Relaxed structures: InAs0.75P0.25/In0.375Al0.625As on InAs0.625P0.375(001)

Each layer is strained to the substrate's lattice, and an alloy is one quasirandom cell.

Bulk In0.375Al0.625As, strained in its (001) plane (In0.375Al0.625As), relaxed in r2SCAN+rVV10:
{"group": "Pm", "cell": {"a": 8.501, "b": 8.501, "c": 11.22, "beta": 90.0}, "sites": [["Al", "1a", 0.5036, 0, 0.5673], ["Al", "1a", 0.5039, 0, 0.0577], ["Al", "1a", 0.9962, 0, 0.0588], ["Al", "1b", 0.5039, 0.5, 0.057], ["Al", "2c", 0.2539, 0.2464, 0.8177], ["Al", "2c", 0.746, 0.2463, 0.3075], ["Al", "2c", 0.7468, 0.2463, 0.8166], ["As", "1a", 0.2501, 0, 0.9419], ["As", "1a", 0.2621, 0, 0.4477], ["As", "1a", 0.7363, 0, 0.432], ["As", "1a", 0.7502, 0, 0.9371], ["As", "1b", 0.2496, 0.5, 0.4373], ["As", "1b", 0.2627, 0.5, 0.9322], ["As", "1b", 0.7372, 0.5, 0.9272], ["As", "1b", 0.7496, 0.5, 0.4218], ["As", "2c", 0.5015, 0.2373, 0.6958], ["As", "2c", 0.512, 0.2499, 0.175], ["As", "2c", 0.9884, 0.2371, 0.1852], ["As", "2c", 0.9992, 0.2501, 0.7058], ["In", "1a", 0.9948, 0, 0.5675], ["In", "1b", 0.5046, 0.5, 0.5671], ["In", "1b", 0.9947, 0.5, 0.5672], ["In", "1b", 0.9964, 0.5, 0.058], ["In", "2c", 0.2542, 0.2457, 0.3074]]}

A superlattice of the two layers (15 Al, 42 As, 33 In and 6 P atoms), relaxed in r2SCAN:
96
Lattice="8.5008 0 0 0 8.5008 0 0 0 35.0319" pbc="T T T"
In 0.005 8.432 0.723
In 4.246 8.442 0.709
In 4.287 4.305 0.792
In 8.463 4.316 0.767
As 6.369 8.462 2.247
As 2.122 4.29 2.283
P 6.378 4.291 2.262
As 2.133 8.459 2.27
In 6.375 2.164 3.696
In 2.124 2.122 3.769
In 6.337 6.339 3.795
In 2.17 6.377 3.87
As 4.276 2.13 5.279
As 8.474 2.129 5.28
P 4.279 6.369 5.321
As 8.478 6.372 5.317
In 8.449 0.007 6.831
In 8.453 4.243 6.839
In 4.296 4.281 6.803
In 4.302 8.468 6.793
As 2.132 4.254 8.308
P 6.366 4.254 8.315
As 2.132 8.497 8.305
P 6.367 8.497 8.31
In 2.127 2.128 9.843
In 6.373 2.122 9.753
In 6.377 6.379 9.764
In 2.121 6.372 9.854
As 4.279 2.124 11.332
As 8.472 2.133 11.348
As 4.277 6.377 11.346
As 8.471 6.37 11.359
In 4.266 0.009 12.877
In 8.486 0.003 12.889
In 4.305 4.242 12.872
In 8.444 4.249 12.917
As 2.133 0.01 14.413
As 6.368 0.01 14.443
As 2.149 4.241 14.37
P 6.35 4.244 14.402
In 6.35 2.186 15.929
In 6.316 6.32 15.898
In 2.189 6.358 15.917
In 2.151 2.145 15.951
As 8.498 6.275 17.36
P 4.258 6.368 17.444
As 4.257 2.128 17.546
As 8.496 2.227 17.461
Al 0.002 4.296 18.798
Al 4.25 4.339 18.759
Al 4.259 8.407 18.76
In 8.492 8.46 18.83
As 2.138 4.368 20.098
As 6.364 4.369 20.097
As 2.255 8.387 20.205
As 6.245 8.388 20.221
In 2.179 2.159 21.565
In 6.323 2.165 21.57
Al 2.162 6.343 21.595
Al 6.34 6.339 21.6
As 0.001 6.371 22.873
As 0.002 2.118 23.015
As 4.25 6.257 22.997
As 4.25 2.226 23.162
In 0.001 4.279 24.492
Al 4.25 4.277 24.505
In 0 8.461 24.494
In 4.251 8.456 24.508
As 2.233 4.261 25.941
As 6.268 4.261 25.941
As 2.122 8.496 26.057
As 6.379 8.496 26.057
Al 2.158 2.161 27.31
Al 6.343 2.16 27.311
Al 2.157 6.346 27.297
Al 6.343 6.347 27.298
As 0.001 6.259 28.531
As 0.001 2.241 28.586
As 4.249 2.127 28.708
As 4.249 6.377 28.657
Al -0.001 4.283 29.996
Al 4.251 4.282 30.014
In 0.004 8.473 29.976
Al 4.247 8.472 30.024
As 2.121 4.348 31.327
As 6.38 4.347 31.329
As 2.215 8.411 31.429
As 6.286 8.409 31.412
In 6.367 2.148 32.814
In 2.134 2.161 32.824
Al 2.139 6.349 32.798
Al 6.362 6.357 32.789
As 4.254 6.339 34.138
As 8.496 6.361 34.11
As 8.497 2.136 34.335
As 4.255 2.153 34.346
